Relaxed surfaces of BaIrAs2 (C2/m)

Miller indices refer to the conventional cell with roughly a = 17.3 Å, b = 4.7 Å, c = 4.6 Å, beta = 93.0°. A slab's termination, or an adsorbate's site, needn't be the most stable one. Unless it was free, the lattice is the bulk crystal's, which may come from another functional.

A (100) slab (16 As, 8 Ba and 8 Ir atoms), relaxed in r2SCAN with the first 16 atoms held:
32
Lattice="6.5236 0 0 -0.0679 6.5233 0 0 0 33.0922" pbc="T T F"
Ir 5.797 2.561 12.393
Ir 2.501 5.823 12.393
Ba 2.516 2.543 13.91
Ba 5.744 5.804 13.91
As 5.786 2.551 14.849
As 2.49 5.812 14.849
As 3.965 0.711 16.546
As 0.67 3.973 16.546
Ba 0.712 0.719 17.485
Ba 3.939 3.981 17.485
Ir 3.955 0.7 19.002
Ir 0.659 3.962 19.002
As 2.325 2.35 20.013
As 5.566 2.329 20.028
As 2.271 5.59 20.028
As 5.553 5.611 20.013
As 5.787 5.848 7.942
Ba 5.804 2.57 8.836
Ba 2.509 5.831 8.836
Ir 5.755 5.815 10.363
Ir 2.523 2.55 10.501
As 4.205 0.922 11.346
As 0.878 4.215 11.346
As 0.899 0.909 11.375
As 4.156 4.2 11.371
Ir 0.676 0.683 21.03
Ir 3.969 4.011 21.029
Ba 3.837 0.831 22.597
Ba 0.791 3.845 22.597
As 0.495 0.5 23.437
As 4.133 4.176 23.442
As 5.544 5.602 24.759

A (100) slab (8 As, 4 Ba and 4 Ir atoms), relaxed in r2SCAN:
16
Lattice="4.6368 0 0 0 4.5888 0 0 0 31.3949" pbc="T T F"
As 0 3.595 8.014
Ba 2.318 1.299 8.636
Ir 0 3.576 10.388
As 2.318 3.601 11.347
As 0 1.283 11.381
Ir 2.318 1.295 12.372
Ba 0 3.575 13.943
As 2.318 1.295 14.816
As 2.318 3.293 16.579
Ba 0 1.014 17.452
Ir 2.318 3.294 19.023
As 2.318 0.988 20.048
As 0 3.305 20.013
Ir 0 1.013 21.006
Ba 2.318 3.29 22.759
As 0 0.994 23.381

A (001) slab (12 As, 6 Ba and 6 Ir atoms), relaxed in r2SCAN:
24
Lattice="4.6368 0 0 -2.3184 8.6514 0 0 0 27.4118" pbc="T T F"
Ba 2.318 6.772 7.831
As 0 4.146 7.945
As 2.318 0.775 8.038
Ir 2.318 3.16 8.186
As 0 7.846 10.017
Ir 0 5.39 10.144
As 2.318 4.385 10.297
Ba 0 1.814 10.386
As 0 4.531 12.521
Ba 2.318 7.051 12.459
Ir 2.318 3.505 12.615
As 2.318 1.036 12.711
As 0 8.095 14.701
Ir 0 5.625 14.797
As 2.318 4.6 14.891
Ba 0 2.08 14.953
Ba 2.318 7.317 17.025
As 0 4.745 17.115
Ir 2.318 3.741 17.268
As 2.318 1.284 17.395
Ir 0 5.971 19.226
As 0 8.355 19.374
As 2.318 4.984 19.467
Ba 0 2.359 19.581

A (11-1) slab (16 As, 8 Ba and 8 Ir atoms), relaxed in r2SCAN:
32
Lattice="6.5236 0 0 -1.8598 8.7614 0 0 0 28.6518" pbc="T T F"
As 2.435 4.072 8.259
Ba 4.166 1.416 8.943
As 0.841 0.416 8.998
Ir 0.929 2.717 9.517
Ba 0.602 6.352 9.795
Ir 3.931 5.009 9.873
As 3.835 7.39 10.045
As 5.654 3.592 10.994
As 2.444 3.577 11.212
As 2.324 8.613 12.003
Ba 0.845 0.788 12.402
Ir 4.072 2.292 12.498
Ir 0.804 4.333 12.839
As 0.844 6.755 13.078
Ba 4.06 5.824 13.224
As 5.686 3.077 14.268
As 2.41 3.048 14.384
Ba 4.036 0.301 15.428
As -1.132 8.131 15.574
Ir 0.768 1.792 15.813
Ir 4.023 3.832 16.153
Ba 0.727 5.337 16.25
As 3.911 6.273 16.649
As 5.652 2.548 17.44
As 2.441 2.532 17.657
As 2.401 7.496 18.607
Ir 4.164 1.115 18.779
Ba -0.89 8.534 18.857
Ir 0.643 3.408 19.134
Ba 3.929 4.709 19.708
As 0.73 5.709 19.654
As 5.66 2.053 20.393

A (111) slab (16 As, 8 Ba and 8 Ir atoms), relaxed in r2SCAN:
32
Lattice="6.5236 0 0 1.4359 8.8408 0 0 0 28.5417" pbc="T T F"
As 5.723 5.257 8.25
As 5.759 0.19 8.919
Ba 3.901 7.941 8.875
Ir 7.164 6.722 9.428
As 4.03 1.922 9.902
Ba 0.868 2.998 9.942
Ir 4.24 4.342 9.906
As 2.405 5.761 10.921
As 5.678 5.836 11.192
As 2.648 0.667 11.906
Ba 7.31 8.657 12.253
Ir 4.061 7.142 12.445
Ir 7.334 5.15 12.848
Ba 4.066 3.612 13.207
As 0.812 2.738 13.346
As 2.467 6.453 14.227
As 5.696 6.471 14.314
As 5.916 1.346 15.196
Ba 2.662 0.472 15.335
Ir 7.353 7.775 15.694
Ir 4.102 5.783 16.097
Ba 0.853 4.268 16.289
As 4.08 3.417 16.635
As 2.485 7.089 17.35
As 5.758 7.164 17.621
Ba 5.859 1.086 18.6
As 2.697 2.162 18.64
Ir 3.923 8.583 18.635
Ir 7.523 6.203 19.113
As 0.969 3.894 19.623
Ba 4.262 4.984 19.667
As 2.44 7.668 20.291
